Relaxed surfaces of GaTa4Ir5 (C2/m)

Miller indices refer to the conventional cell with roughly a = 9.4 Å, b = 5.7 Å, c = 11.2 Å, beta = 92.9°. A slab's termination, or an adsorbate's site, needn't be the most stable one. Unless it was free, the lattice is the bulk crystal's, which may come from another functional.

A (001) slab with H added as an adsorbate (Ga2HIr10Ta8), relaxed in RPBE with the first 12 atoms held:
21
Lattice="5.6289 0 0 2.6308 4.9763 0 0 0 24.2316" pbc="T T F"
Ga 0.291 0.175 6.085
Ta 4.405 2.654 6.281
Ir 3.104 0.158 6.364
Ir 1.591 2.67 6.364
Ir 5.239 1.461 8.466
Ir 3.741 3.949 8.466
Ta 2.378 1.433 8.574
Ta 6.587 3.969 8.601
Ta 3.861 2.326 10.866
Ir 6.676 2.326 10.866
Ir 5.177 4.814 10.866
Ta 7.991 4.814 10.866
Ta 1.136 0.684 13.112
Ta 5.306 3.197 13.167
Ir 3.954 0.675 13.257
Ir 2.444 3.18 13.257
Ir 5.729 1.732 15.413
Ta 3.076 1.853 15.426
Ir 4.209 4.255 15.413
Ga 6.971 4.2 15.614
H 1.465 0.882 16.407

A (001) slab with H added as an adsorbate (Ga2HIr10Ta8), relaxed in RPBE with the first 12 atoms held:
21
Lattice="5.6289 0 0 2.6308 4.9763 0 0 0 24.2316" pbc="T T F"
Ga 0.291 0.175 6.085
Ta 4.405 2.654 6.281
Ir 3.104 0.158 6.364
Ir 1.591 2.67 6.364
Ir 5.239 1.461 8.466
Ir 3.741 3.949 8.466
Ta 2.378 1.433 8.574
Ta 6.587 3.969 8.601
Ta 3.861 2.326 10.866
Ir 6.676 2.326 10.866
Ir 5.177 4.814 10.866
Ta 7.991 4.814 10.866
Ta 1.151 0.694 13.137
Ta 5.334 3.214 13.117
Ir 3.989 0.7 13.258
Ir 2.483 3.199 13.258
Ta 3.334 2.009 15.431
Ir 6.281 2.107 15.406
Ir 4.798 4.568 15.406
Ga 7.652 4.61 15.576
H 4.939 2.975 16.414
